Relaxed point defects in Ge3Si (P-4m2)

Each is one defect in a periodic cell, named by the atoms that it adds and removes. Nearby atoms may have rearranged, and its site needn't be the most stable one. Unless it was free, the lattice is the bulk crystal's, which may come from another functional.

One interstitial B atom (BGe36Si12, charge -2, atomic moments summing to 0.4 μB), loosely relaxed in r2SCAN:
49
Lattice="-3.9662 -7.9324 -5.6045 3.9662 -7.9324 5.6045 -7.9324 3.9662 5.6045" pbc="T T T"
Si -5.917 -5.981 -2.854
B -1.98 -7.962 -2.498
Ge -1.991 -11.692 -1.489
Ge -5.892 -7.986 -1.502
Ge -1.983 -4.266 -1.528
Ge -5.935 -4.01 -1.484
Ge -2.065 -7.126 -0.646
Ge -7.921 -3.995 -0.071
Ge -0.041 -11.835 -0.044
Ge -3.948 -4.069 -0.037
Ge -4.109 -7.998 0.205
Ge 0.024 -7.902 0.228
Ge -0.053 -13.874 1.274
Ge -7.953 -5.998 1.325
Ge -0.065 -2.09 1.294
Ge -7.89 -1.946 1.253
Ge -3.968 -2.047 1.367
Ge -4.021 -10.026 1.491
Ge 0.051 -9.965 1.487
Ge -4.094 -5.947 1.52
Ge 0.084 -5.868 1.523
Si -9.912 -2.182 2.465
Si -9.97 -5.836 2.597
Si -5.979 -1.992 2.726
Si -1.975 -2.036 2.747
Si -1.982 -9.95 2.787
Si -6.003 -9.943 2.828
Si -6.074 -5.897 2.836
Si -1.992 -5.928 2.759
Si 2.013 -10.008 2.872
Si 2.027 -5.813 2.877
Ge -5.986 -7.913 4.131
Ge -1.968 -7.92 4.083
Ge 1.976 -7.924 4.076
Ge -5.954 -0.015 4.085
Ge -5.998 -11.929 4.163
Ge -2.033 -3.977 4.166
Ge -6.091 -3.924 4.188
Ge -3.948 -7.878 5.504
Ge -7.952 -0.091 5.511
Ge -3.934 -0.034 5.499
Ge 0.004 -7.971 5.554
Ge 3.896 -7.994 5.566
Ge -4.047 -3.958 5.585
Ge -0.006 -3.988 5.573
Ge 0.016 -5.99 6.984
Ge -4 -5.947 7.002
Ge -3.987 -1.969 7.007
Si -1.988 -5.951 8.347

One interstitial B atom (BGe36Si12, atomic moments summing to 0.4 μB), loosely relaxed in r2SCAN:
49
Lattice="-3.9662 -7.9324 -5.6045 3.9662 -7.9324 5.6045 -7.9324 3.9662 5.6045" pbc="T T T"
Si -5.895 -5.954 -2.862
B -2.127 -7.945 -2.684
Ge -1.998 -11.699 -1.511
Ge -5.87 -7.963 -1.528
Ge -1.987 -4.16 -1.538
Ge -5.921 -3.99 -1.486
Ge -2.016 -7.936 -0.751
Ge -7.908 -3.976 -0.079
Ge -3.959 -11.872 -0.024
Ge -3.942 -4.002 -0.047
Ge -4.162 -7.958 0.249
Ge 0.147 -7.887 0.221
Ge -0.034 -13.834 1.267
Ge -7.888 -5.99 1.286
Ge -0.073 -2.079 1.257
Ge -7.869 -1.95 1.275
Ge -3.941 -2.006 1.374
Ge -4.012 -10.001 1.539
Ge 0.043 -9.967 1.472
Ge -4.006 -5.879 1.503
Ge 0.047 -5.837 1.493
Si -9.946 -5.861 2.487
Si -9.906 -2.082 2.489
Si -5.947 -1.987 2.72
Si -1.954 -2.029 2.744
Si -6.008 -9.948 2.838
Si -1.963 -9.92 2.801
Si -6.016 -5.927 2.801
Si -1.968 -5.913 2.801
Ge -5.952 -7.918 4.13
Ge -1.936 -7.91 4.111
Ge 2 -7.931 4.106
Ge -6.007 -3.937 4.136
Ge -5.924 -0.018 4.077
Ge -5.971 -11.939 4.155
Ge -2.005 -3.953 4.179
Ge -3.924 -7.893 5.511
Ge -7.964 -7.848 5.511
Ge -7.941 -0.082 5.47
Ge -3.912 -0.038 5.487
Ge 3.936 -7.951 5.566
Ge 0.031 -7.933 5.569
Ge -4.018 -3.96 5.59
Ge -3.961 -5.958 6.988
Ge 0.039 -5.946 6.987
Ge -3.975 -1.966 6.996
Si -1.965 -5.952 8.347
Si -5.907 -6.032 8.42
Si -5.913 -1.881 8.436

One interstitial B atom (BGe72Si24, charge +1), loosely relaxed in r2SCAN:
97
Lattice="7.9324 0 -11.2091 3.9662 11.8987 -5.6045 7.9324 3.9662 11.2091" pbc="T T T"
Ge 9.905 7.927 -12.636
Ge 9.909 11.903 -12.642
Ge 13.876 11.907 -12.546
Ge 11.896 7.945 -11.226
Ge 11.86 11.909 -11.176
Ge 7.868 2.051 -9.794
Ge 7.931 5.966 -9.778
Ge 11.898 5.975 -9.783
Ge 7.939 9.93 -9.787
Ge 11.898 9.911 -9.774
Ge 15.866 13.911 -9.772
Si 9.921 1.92 -8.466
Si 9.917 5.942 -8.425
Si 9.917 9.911 -8.423
Si 13.883 9.917 -8.416
Ge 9.903 3.952 -7.059
Ge 5.956 7.93 -7.059
Ge 5.969 11.899 -7.075
Ge 9.924 11.907 -7.062
Ge 5.939 3.977 -7.029
Ge 9.916 7.933 -7.048
Ge 13.88 7.939 -7.044
Ge 13.88 11.905 -7.046
Ge 7.932 3.972 -5.619
Ge 11.89 3.967 -5.628
Ge 7.932 7.919 -5.623
Ge 11.896 7.935 -5.619
Ge 3.994 11.898 -5.602
Ge 7.939 11.906 -5.619
Ge 11.895 11.905 -5.624
Ge 15.859 11.902 -5.612
Ge 3.97 1.992 -4.177
Ge 7.929 2.017 -4.168
Ge 3.971 5.952 -4.169
Ge 7.931 5.956 -4.176
Ge 11.889 5.956 -4.186
Ge 3.907 9.858 -4.179
Ge 7.98 9.912 -4.205
Ge 11.908 9.929 -4.192
Ge 15.863 9.922 -4.18
Ge 11.903 13.891 -4.188
Ge 15.85 13.892 -4.179
B 5.661 11.91 -3.975
Si 5.961 9.991 -2.866
Si 5.949 1.995 -2.816
Si 9.915 1.988 -2.809
Si 9.915 5.947 -2.815
Si 5.951 5.953 -2.814
Si 13.878 5.952 -2.819
Si 9.938 9.909 -2.809
Si 13.88 9.927 -2.821
Si 13.874 13.885 -2.81
Si 17.813 13.875 -2.788
Ge 13.866 7.944 -1.454
Ge 5.942 7.958 -1.451
Ge 1.995 3.974 -1.448
Ge 5.952 3.976 -1.442
Ge 9.908 3.974 -1.439
Ge 13.853 3.976 -1.441
Ge 9.915 7.931 -1.438
Ge 9.923 11.903 -1.448
Ge 13.878 11.907 -1.44
Ge 3.97 3.994 -0.013
Ge 7.927 3.975 -0.01
Ge 11.885 3.973 -0.002
Ge 7.926 7.944 -0.022
Ge 11.897 7.936 -0.01
Ge 15.864 7.977 -0.047
Ge 7.978 11.905 0.024
Ge 11.897 11.899 -0.013
Ge 15.854 11.905 -0.007
Ge 4.005 2.01 1.41
Ge 7.924 5.966 1.417
Ge 11.884 5.96 1.427
Ge 7.936 9.913 1.433
Ge 11.897 9.924 1.424
Ge 11.894 13.889 1.419
Si 5.968 1.99 2.797
Si 5.948 5.957 2.788
Si 9.906 5.955 2.792
Si 13.846 5.955 2.814
Si 9.919 9.91 2.793
Si 13.878 9.905 2.786
Si 9.922 13.883 2.795
Si 13.88 13.871 2.775
Ge 5.945 3.978 4.162
Ge 9.905 3.973 4.163
Ge 9.912 7.937 4.168
Ge 9.899 11.902 4.157
Ge 7.925 3.973 5.594
Ge 11.888 3.975 5.592
Ge 7.929 7.938 5.591
Ge 11.889 7.935 5.601
Ge 11.9 11.861 5.56
Ge 7.927 5.961 7.027
Si 9.913 5.959 8.385
Si 9.914 9.921 8.391

One interstitial C atom (CGe36Si12, charge +2), loosely relaxed in r2SCAN:
49
Lattice="-3.9662 -7.9324 -5.6045 3.9662 -7.9324 5.6045 -7.9324 3.9662 5.6045" pbc="T T T"
Si -5.921 -5.973 -2.883
C -2 -7.907 -2.589
Ge -1.992 -11.632 -1.484
Ge -5.945 -7.949 -1.517
Ge -1.965 -4.185 -1.518
Ge -5.896 -3.996 -1.519
Ge -1.982 -7.98 -0.695
Ge -7.893 -3.989 -0.14
Ge -3.947 -4.027 -0.063
Ge -4.198 -7.983 0.195
Ge -7.833 -1.983 1.23
Ge -0.045 -13.877 1.272
Ge -7.893 -5.935 1.304
Ge -0.108 -2.012 1.266
Ge -3.956 -2.024 1.355
Ge -4.009 -10.009 1.524
Ge 0.056 -9.947 1.501
Ge -4.013 -5.914 1.479
Ge 0.017 -5.832 1.506
Si -9.975 -5.686 2.507
Si -9.868 -2.202 2.489
Si -5.95 -1.997 2.709
Si -1.997 -2.014 2.746
Si -6.003 -9.944 2.826
Si -1.973 -9.919 2.796
Si -6.02 -5.944 2.808
Si -1.995 -5.926 2.808
Ge -5.957 -11.945 4.124
Ge -5.958 -7.926 4.146
Ge -1.958 -7.914 4.128
Ge 1.972 -7.913 4.107
Ge -5.96 -3.941 4.119
Ge -5.931 -0.02 4.076
Ge -2.002 -3.942 4.169
Ge -3.953 -7.9 5.525
Ge -7.92 -0.056 5.504
Ge -3.968 -0.023 5.533
Ge 0.017 -7.958 5.558
Ge -7.946 -7.86 5.55
Ge -3.996 -3.95 5.588
Ge 0.001 -3.954 5.564
Ge -7.71 -3.928 5.82
Ge 0.023 -5.958 6.968
Ge -3.961 -5.944 6.994
Ge -3.978 -1.96 7.013
Si -1.965 -5.968 8.33
Si -5.886 -6.044 8.429
Si -5.921 -1.86 8.431
Ge -3.985 -3.986 11.107

One interstitial C atom (CGe36Si12, charge +4), loosely relaxed in r2SCAN:
49
Lattice="-3.9662 -7.9324 -5.6045 3.9662 -7.9324 5.6045 -7.9324 3.9662 5.6045" pbc="T T T"
Si -2 -9.989 -2.818
Si -6.071 -5.925 -2.7
Ge -1.996 -7.979 -1.474
Ge -2.029 -4.006 -1.548
Ge -1.989 -11.922 -1.413
Ge -5.954 -7.95 -1.416
Ge -6.024 -3.909 -1.39
Ge -3.96 -7.914 -0.04
Ge -3.992 -3.992 -0.047
Ge -11.791 -3.921 0.119
Ge -8.054 -3.938 0.141
C -9.944 -3.411 1.033
Ge -3.943 -9.888 1.408
Ge -0.016 -9.866 1.438
Ge -3.952 -5.942 1.433
Ge -0.007 -5.95 1.422
Ge 0.007 -2.063 1.426
Ge -3.915 -1.994 1.421
Ge -7.766 -1.846 1.446
Ge -0.208 -13.738 1.473
Ge -7.936 -6.01 1.492
Si -9.93 -2.155 2.546
Si -5.935 -9.848 2.739
Si -1.997 -9.888 2.788
Si -5.927 -5.945 2.788
Si -1.969 -5.935 2.775
Si -5.844 -1.995 2.835
Si -1.956 -1.987 2.782
Ge -5.907 -11.839 4.06
Ge -5.921 -7.914 4.188
Ge -1.92 -7.903 4.159
Ge 2.034 -7.904 4.187
Ge -5.927 -3.978 4.187
Ge -1.964 -3.957 4.172
Ge -5.942 -0.017 4.204
Ge -7.935 -3.948 5.549
Ge -7.983 -0.049 5.518
Ge -7.928 -7.874 5.57
Ge -3.915 -7.867 5.565
Ge 0.044 -7.927 5.606
Ge 0 -3.972 5.597
Ge -3.943 -3.942 5.585
Ge -3.96 -0.008 5.601
Ge -3.965 -5.902 7.046
Ge -3.976 -1.972 7.046
Ge -0.027 -5.93 7.062
Si -2.005 -5.998 8.409
Si -5.95 -5.929 8.372
Si -5.95 -1.979 8.382

One interstitial C atom (CGe36Si12), loosely relaxed in r2SCAN:
49
Lattice="-3.9662 -7.9324 -5.6045 3.9662 -7.9324 5.6045 -7.9324 3.9662 5.6045" pbc="T T T"
Si -5.905 -5.956 -2.871
C -2.064 -7.921 -2.628
Ge -1.994 -11.607 -1.515
Ge -5.883 -7.958 -1.531
Ge -1.979 -4.237 -1.542
Ge -5.913 -3.997 -1.489
Ge -1.974 -7.957 -0.748
Ge -7.897 -3.971 -0.087
Ge -3.931 -4.019 -0.051
Ge -3.949 -11.867 -0.025
Ge -4.143 -7.971 0.217
Ge -0.048 -13.844 1.26
Ge -7.908 -5.973 1.299
Ge -0.076 -2.07 1.268
Ge -7.89 -1.957 1.29
Ge -3.943 -2.017 1.365
Ge -4.018 -9.999 1.543
Ge 0.046 -9.977 1.485
Ge -4.003 -5.895 1.499
Ge 0.046 -5.839 1.502
Si -9.964 -5.678 2.488
Si -9.929 -2.23 2.492
Si -5.952 -1.992 2.711
Si -1.962 -2.023 2.74
Si -6.013 -9.945 2.838
Si -1.967 -9.922 2.805
Si -6.016 -5.928 2.793
Si -1.971 -5.918 2.806
Ge -5.961 -7.916 4.126
Ge -1.949 -7.916 4.12
Ge 1.987 -7.928 4.092
Ge -5.986 -3.936 4.13
Ge -5.923 -0.023 4.069
Ge -5.97 -11.939 4.153
Ge -1.998 -3.947 4.179
Ge 3.919 -7.96 5.544
Ge -3.944 -7.901 5.516
Ge -7.963 -7.848 5.518
Ge -7.932 -0.082 5.473
Ge -3.922 -0.02 5.495
Ge 0.027 -7.94 5.564
Ge -4.011 -3.958 5.595
Ge -7.743 -3.93 5.833
Ge -3.971 -5.963 6.989
Ge 0.033 -5.949 6.98
Ge -3.978 -1.954 6.995
Si -1.972 -5.952 8.342
Si -5.91 -6.067 8.424
Si -5.916 -1.839 8.434

One interstitial C atom (CGe36Si12, charge -2), loosely relaxed in r2SCAN:
49
Lattice="-3.9662 -7.9324 -5.6045 3.9662 -7.9324 5.6045 -7.9324 3.9662 5.6045" pbc="T T T"
Si -5.916 -5.963 -2.856
C -2.11 -8.033 -2.582
Ge -1.992 -4.274 -1.613
Ge -1.991 -11.618 -1.501
Ge -5.861 -7.97 -1.509
Ge -5.924 -4 -1.47
Ge -2.014 -7.312 -0.782
Ge -3.915 -4.051 -0.05
Ge -7.914 -3.998 -0.064
Ge -3.957 -11.882 -0.019
Ge -0.043 -11.83 -0.043
Ge -4.083 -7.949 0.215
Ge 0.063 -7.905 0.231
Ge -0.06 -13.883 1.268
Ge -7.939 -6.014 1.315
Ge -0.071 -2.123 1.258
Ge -7.927 -1.988 1.328
Ge -3.941 -2.036 1.364
Ge -4.014 -9.985 1.51
Ge 0.055 -9.963 1.499
Ge -4.071 -5.91 1.531
Ge 0.056 -5.868 1.522
Si -9.977 -5.774 2.548
Si -9.976 -2.347 2.52
Si -5.962 -2.001 2.726
Si -1.949 -2.03 2.746
Si -6.004 -9.936 2.84
Si -1.977 -9.934 2.81
Si -6.058 -5.9 2.834
Si -1.995 -5.921 2.808
Si 2.006 -9.97 2.891
Si 2.007 -5.754 2.861
Ge -5.984 -7.909 4.145
Ge -1.984 -7.92 4.137
Ge 1.954 -7.873 4.054
Ge -5.943 -0.026 4.086
Ge -6 -11.927 4.171
Ge -2.016 -3.955 4.184
Ge -6.053 -3.927 4.191
Ge -7.982 -0.127 5.467
Ge -3.912 -0.045 5.487
Ge 3.868 -8 5.55
Ge -3.978 -7.914 5.56
Ge 0.011 -7.946 5.569
Ge -4.03 -3.96 5.604
Ge -4.01 -5.95 7.021
Ge 0.013 -5.962 6.996
Ge -3.988 -1.96 7.015
Si -1.993 -5.949 8.357

One interstitial C atom (CGe36Si12, charge -1, atomic moments summing to 0.5 μB), loosely relaxed in r2SCAN:
49
Lattice="-3.9662 -7.9324 -5.6045 3.9662 -7.9324 5.6045 -7.9324 3.9662 5.6045" pbc="T T T"
Si -5.922 -5.961 -2.857
C -2.073 -8.001 -2.596
Ge -2 -11.64 -1.509
Ge -5.882 -7.961 -1.51
Ge -2 -4.333 -1.541
Ge -5.93 -3.998 -1.477
Ge -2.001 -7.494 -0.754
Ge -0.05 -11.821 -0.066
Ge -7.916 -3.988 -0.075
Ge -3.961 -11.863 -0.019
Ge -3.945 -4.035 -0.033
Ge -4.128 -7.92 0.229
Ge 0.122 -7.884 0.251
Ge -0.074 -13.861 1.261
Ge -7.938 -5.993 1.312
Ge -0.077 -2.09 1.272
Ge -7.913 -1.974 1.305
Ge -3.952 -2.019 1.372
Ge -4.009 -9.968 1.514
Ge 0.031 -9.967 1.487
Ge -4.07 -5.887 1.548
Ge 0.056 -5.852 1.536
Si -9.974 -5.752 2.539
Si -9.965 -2.328 2.474
Si -5.969 -1.998 2.727
Si -6.005 -9.934 2.832
Si -1.98 -9.924 2.813
Si -6.065 -5.905 2.835
Si -1.993 -5.913 2.815
Si -1.964 -2.022 2.75
Si 1.996 -10.047 2.852
Si 2.014 -5.803 2.86
Ge -5.983 -7.913 4.14
Ge -1.974 -7.914 4.134
Ge 1.962 -7.936 4.081
Ge -5.942 -0.025 4.083
Ge -5.992 -11.93 4.158
Ge -6.038 -3.927 4.178
Ge -2.018 -3.949 4.19
Ge 3.887 -7.98 5.547
Ge -3.97 -7.907 5.539
Ge -7.96 -0.107 5.487
Ge -3.928 -0.034 5.498
Ge 0.01 -7.937 5.574
Ge -4.033 -3.959 5.608
Ge -4 -5.963 7.011
Ge 0.014 -5.944 6.992
Ge -3.988 -1.96 7.01
Si -1.991 -5.953 8.353

One interstitial C atom (CGe36Si12, charge +1, atomic moments summing to 0.5 μB), loosely relaxed in r2SCAN:
49
Lattice="-3.9662 -7.9324 -5.6045 3.9662 -7.9324 5.6045 -7.9324 3.9662 5.6045" pbc="T T T"
Si -5.922 -5.955 -2.878
C -2 -7.913 -2.607
Ge -1.991 -11.632 -1.499
Ge -5.93 -7.949 -1.533
Ge -1.971 -4.201 -1.513
Ge -5.906 -3.992 -1.51
Ge -1.982 -7.971 -0.707
Ge -7.891 -3.974 -0.118
Ge -3.944 -4.013 -0.055
Ge -3.96 -11.869 -0.035
Ge -4.181 -7.958 0.191
Ge -0.058 -13.87 1.264
Ge -7.881 -5.955 1.286
Ge -7.867 -1.982 1.276
Ge -0.083 -2.027 1.276
Ge -3.947 -2.013 1.358
Ge -4.011 -9.994 1.516
Ge 0.046 -9.981 1.494
Ge -4.001 -5.895 1.488
Ge 0.03 -5.853 1.499
Si -9.939 -5.7 2.492
Si -9.914 -2.191 2.498
Si -5.944 -1.99 2.72
Si -1.979 -2.018 2.748
Si -6.003 -9.937 2.824
Si -1.973 -9.913 2.796
Si -6.006 -5.937 2.798
Si -1.983 -5.929 2.81
Ge -5.96 -11.937 4.131
Ge -5.962 -7.925 4.132
Ge -1.963 -7.923 4.132
Ge 1.977 -7.924 4.095
Ge -5.963 -3.941 4.123
Ge -5.935 -0.014 4.076
Ge -2.001 -3.951 4.172
Ge -7.953 -7.863 5.538
Ge -3.959 -7.904 5.533
Ge -7.923 -0.065 5.507
Ge -3.951 -0.026 5.514
Ge 0.021 -7.941 5.561
Ge -4.001 -3.962 5.598
Ge -7.723 -3.951 5.819
Ge -3.972 -5.963 6.998
Ge 0.024 -5.95 6.967
Ge -3.979 -1.964 7.003
Si -1.97 -5.953 8.335
Si -5.908 -6.053 8.429
Si -5.921 -1.855 8.427
Ge -4.001 -3.985 11.117

One interstitial Ni atom (Ge36NiSi12, charge +4, atomic moments summing to 2.9 μB), relaxed in r2SCAN:
49
Lattice="-3.9662 -7.9324 -5.6045 3.9662 -7.9324 5.6045 -7.9324 3.9662 5.6045" pbc="T T T"
Si -1.985 -9.931 -2.794
Si -6.015 -5.953 -2.753
Ge -1.981 -11.914 -1.435
Ge -5.94 -7.954 -1.428
Ge -1.981 -7.952 -1.434
Ge -1.985 -3.953 -1.435
Ge -5.943 -3.938 -1.432
Ge -3.968 -7.934 -0.008
Ge -7.938 -3.986 -0.008
Ge -3.967 -3.979 -0.011
Ge -0.019 -0.016 0.006
Ge -3.944 -9.913 1.435
Ge 0.027 -9.902 1.441
Ge -7.951 -5.964 1.442
Ge -3.946 -5.956 1.427
Ge -0.012 -5.952 1.437
Ge -3.939 -1.99 1.423
Ge 0.016 -2.004 1.443
Ge -0.062 -13.88 1.496
Ge -7.878 -1.986 1.478
Si -5.939 -9.925 2.792
Si -1.968 -9.919 2.783
Si 1.984 -9.903 2.814
Si -5.944 -5.893 2.757
Si -1.988 -5.948 2.806
Si 1.969 -5.945 2.786
Si -9.906 -1.989 2.807
Si -5.885 -1.994 2.822
Si -1.976 -1.991 2.795
Ge -5.957 -11.951 4.132
Ge -5.932 -7.874 4.121
Ge -1.962 -7.944 4.149
Ge 1.975 -7.906 4.161
Ge -5.941 -3.965 4.198
Ge -1.97 -3.965 4.171
Ge -5.944 -0.008 4.187
Ni -5.996 -9.881 5.625
Ge -7.931 -7.923 5.601
Ge -3.943 -7.934 5.599
Ge -0.001 -7.94 5.607
Ge -7.934 -3.958 5.595
Ge -3.948 -3.966 5.601
Ge 0 -3.964 5.597
Ge -7.935 -0.016 5.59
Ge -3.958 -0.006 5.6
Ge -3.987 -5.943 7.042
Ge -0.001 -5.944 7.02
Ge -3.974 -1.984 7.052
Si -1.99 -6.005 8.366

One interstitial Ni atom (Ge36NiSi12, charge -2), loosely relaxed in r2SCAN:
49
Lattice="-3.9662 -7.9324 -5.6045 3.9662 -7.9324 5.6045 -7.9324 3.9662 5.6045" pbc="T T T"
Si -2.035 -9.893 -2.815
Si -2.05 -5.965 -2.807
Si -5.987 -5.949 -2.806
Ge -2.022 -11.888 -1.468
Ge -5.905 -3.955 -1.493
Ge -5.957 -7.938 -1.446
Ge -1.992 -7.931 -1.406
Ge -1.995 -3.983 -1.441
Ge -7.894 -3.959 -0.097
Ge -0.039 -11.881 -0.016
Ge -3.971 -7.931 0.024
Ge 0.003 -7.919 0.024
Ge -3.971 -3.962 0.01
Ge -0.026 -3.992 0.014
Ge -11.697 -3.979 0.139
Ge -0.053 -13.835 1.43
Ge -3.988 -9.926 1.426
Ge 0.023 -9.913 1.416
Ge -7.945 -5.95 1.403
Ge -3.993 -5.943 1.438
Ge -7.963 -1.969 1.42
Ge -3.997 -1.982 1.425
Ge 0.013 -5.938 1.458
Ge -0.059 -2.057 1.454
Ni -9.395 -3.965 1.753
Si -5.977 -9.928 2.759
Si -1.969 -9.899 2.766
Si 1.973 -9.914 2.845
Si 1.991 -5.968 2.85
Si -5.98 -5.947 2.808
Si -1.988 -5.946 2.796
Si -5.98 -1.971 2.785
Si -2.029 -2.008 2.815
Ge -5.916 -11.907 4.077
Ge -5.975 -7.948 4.147
Ge -1.961 -7.935 4.147
Ge -5.977 -3.957 4.139
Ge -5.998 0.011 4.133
Ge 2.13 -7.946 4.207
Ge -2.013 -3.977 4.181
Ge -3.973 -7.942 5.588
Ge 0.062 -7.941 5.576
Ge -4.007 -3.971 5.608
Ge -0.021 -3.976 5.618
Ge -4.003 0.004 5.574
Ge -4.022 -5.963 7.013
Ge -0.031 -5.96 7.023
Ge -4.005 -1.983 7.009
Si -2.018 -5.956 8.351

One interstitial Ni atom (Ge72NiSi24, charge +2), relaxed in r2SCAN:
97
Lattice="7.9324 0 -11.2091 3.9662 11.8987 -5.6045 7.9324 3.9662 11.2091" pbc="T T T"
Ge 9.889 11.898 -12.665
Ge 9.911 7.927 -12.644
Ge 13.886 11.858 -12.524
Ge 7.932 7.933 -11.206
Ge 11.901 7.955 -11.237
Ge 11.828 11.932 -11.202
Ge 7.903 1.989 -9.786
Ge 7.931 5.951 -9.769
Ge 11.902 5.965 -9.772
Ge 7.933 9.916 -9.778
Ge 11.913 9.919 -9.791
Ge 15.869 13.891 -9.749
Si 9.871 1.981 -8.431
Si 9.907 5.947 -8.407
Si 9.911 9.9 -8.417
Si 13.875 9.919 -8.404
Ge 5.923 11.898 -7.069
Ge 9.944 3.937 -7.035
Ge 5.944 3.967 -7.038
Ge 5.927 7.936 -7.047
Ge 9.927 7.923 -7.03
Ge 13.88 7.936 -7.037
Ge 9.971 11.864 -7.035
Ge 13.884 11.898 -7.033
Ge 7.921 11.936 -5.681
Ge 3.964 3.963 -5.597
Ge 7.923 3.969 -5.617
Ge 11.909 3.96 -5.596
Ge 7.901 7.934 -5.624
Ge 11.899 7.928 -5.597
Ge 11.915 11.898 -5.576
Ge 15.86 11.898 -5.602
Ge 3.966 1.98 -4.169
Ge 7.926 1.998 -4.155
Ge 3.966 5.945 -4.165
Ge 7.939 5.941 -4.172
Ge 11.9 5.946 -4.167
Ge 3.932 9.903 -4.177
Ge 7.992 9.871 -4.153
Ge 11.921 9.906 -4.164
Ge 15.862 9.918 -4.171
Ge 11.919 13.889 -4.16
Ge 15.851 13.884 -4.177
Ni 6.871 11.897 -3.509
Si 5.925 1.978 -2.78
Si 9.905 1.984 -2.793
Si 5.945 5.937 -2.806
Si 9.912 5.949 -2.804
Si 13.878 5.944 -2.8
Si 5.881 9.916 -2.785
Si 9.945 9.91 -2.78
Si 13.89 9.913 -2.791
Si 17.841 9.917 -2.809
Si 13.89 13.879 -2.795
Si 17.821 13.875 -2.811
Ge 5.949 3.949 -1.406
Ge 1.955 3.957 -1.445
Ge 9.91 3.967 -1.427
Ge 13.88 3.965 -1.428
Ge 5.993 7.903 -1.426
Ge 9.931 7.918 -1.418
Ge 13.875 7.927 -1.434
Ge 9.914 11.898 -1.426
Ge 13.882 11.897 -1.424
Ge 3.921 4.013 -0.021
Ge 7.932 3.974 0.011
Ge 11.894 3.968 -0.003
Ge 15.858 3.967 0.005
Ge 7.951 7.945 0.013
Ge 11.904 7.937 0.008
Ge 15.846 7.946 -0.005
Ge 11.896 11.902 0.002
Ge 7.958 11.901 0.051
Ge 4.045 2.019 1.414
Ge 7.933 5.952 1.443
Ge 11.885 5.953 1.428
Ge 11.894 9.922 1.435
Ge 11.888 13.887 1.428
Ge 7.947 9.909 1.463
Si 5.981 1.994 2.818
Si 9.913 5.948 2.806
Si 5.945 5.956 2.802
Si 13.855 5.957 2.797
Si 9.924 9.905 2.819
Si 13.873 9.915 2.799
Si 9.918 13.879 2.815
Si 13.87 13.877 2.784
Ge 5.959 3.975 4.18
Ge 9.913 3.966 4.173
Ge 9.918 7.925 4.182
Ge 9.908 11.892 4.177
Ge 7.935 3.972 5.607
Ge 11.888 3.968 5.606
Ge 7.927 7.938 5.603
Ge 11.884 11.889 5.604
Ge 7.919 5.959 7.03
Si 9.897 5.952 8.386

One interstitial Ni atom (Ge72NiSi24), loosely relaxed in r2SCAN:
97
Lattice="7.9324 0 -11.2091 3.9662 11.8987 -5.6045 7.9324 3.9662 11.2091" pbc="T T T"
Ge 9.931 11.9 -12.654
Ge 9.903 7.924 -12.631
Ge 13.885 11.899 -12.551
Ge 11.883 7.933 -11.201
Ge 11.881 11.896 -11.175
Ge 7.892 2.034 -9.778
Ge 7.932 5.941 -9.777
Ge 11.888 5.948 -9.771
Ge 7.938 9.922 -9.787
Ge 11.886 9.914 -9.757
Ge 15.863 13.888 -9.775
Si 9.935 1.993 -8.402
Si 9.908 5.936 -8.404
Si 9.905 9.91 -8.399
Si 13.879 9.912 -8.409
Si 13.881 13.872 -8.407
Ge 5.968 7.932 -7.051
Ge 5.958 11.897 -7.058
Ge 5.939 3.971 -7.029
Ge 9.895 3.962 -7.02
Ge 9.92 7.928 -7.037
Ge 13.885 7.931 -7.04
Ge 9.904 11.896 -7.023
Ge 13.886 11.896 -7.032
Ge 3.978 0.001 -5.621
Ge 7.916 3.962 -5.593
Ge 11.892 3.964 -5.607
Ge 7.942 7.926 -5.612
Ge 11.905 7.931 -5.613
Ge 7.919 11.899 -5.589
Ge 11.899 11.898 -5.609
Ge 15.87 11.898 -5.602
Ge 3.974 1.986 -4.18
Ge 3.971 5.961 -4.178
Ge 7.927 5.958 -4.166
Ge 11.896 5.955 -4.174
Ge 3.923 9.875 -4.172
Ge 7.946 9.905 -4.166
Ge 11.909 9.918 -4.178
Ge 15.869 9.92 -4.168
Ge 11.902 13.891 -4.176
Ge 15.851 13.881 -4.161
Ge 7.92 1.989 -4.149
Ni 5.107 11.901 -3.571
Si 5.939 1.977 -2.791
Si 1.991 5.95 -2.811
Si 9.915 5.946 -2.806
Si 13.877 5.948 -2.809
Si 5.945 5.955 -2.803
Si 5.97 9.898 -2.8
Si 9.932 9.905 -2.811
Si 13.884 9.914 -2.807
Si 9.927 13.882 -2.81
Si 13.872 13.875 -2.8
Si 17.826 13.864 -2.796
Ge 2.004 3.963 -1.447
Ge 5.953 3.972 -1.434
Ge 9.915 3.966 -1.435
Ge 13.841 3.968 -1.435
Ge 5.932 7.939 -1.419
Ge 9.914 7.932 -1.431
Ge 13.877 7.933 -1.437
Ge 9.931 11.897 -1.448
Ge 13.877 11.897 -1.428
Ge 3.977 3.971 -0.007
Ge 7.934 3.971 -0.004
Ge 11.881 3.964 0.015
Ge 7.928 7.934 -0.003
Ge 11.897 7.931 0
Ge 15.881 7.938 -0.033
Ge 7.972 11.898 0.001
Ge 11.897 11.897 0.002
Ge 15.857 11.891 0.003
Ge 3.979 2.002 1.438
Ge 7.925 5.957 1.435
Ge 11.88 5.958 1.442
Ge 7.931 9.918 1.435
Ge 11.892 9.919 1.436
Ge 11.898 13.889 1.434
Si 5.942 5.944 2.798
Si 9.902 5.944 2.806
Si 13.861 5.958 2.802
Si 9.91 9.907 2.803
Si 13.881 9.904 2.794
Si 9.913 13.878 2.799
Si 13.891 13.876 2.784
Ge 5.943 3.966 4.172
Ge 9.913 3.964 4.176
Ge 9.906 7.93 4.177
Ge 9.914 11.899 4.169
Ge 7.927 3.967 5.601
Ge 7.927 7.931 5.608
Ge 11.891 7.933 5.601
Ge 11.915 11.891 5.573
Ge 7.932 5.952 7.041
Si 9.925 5.944 8.39
Ge 7.915 3.963 11.144
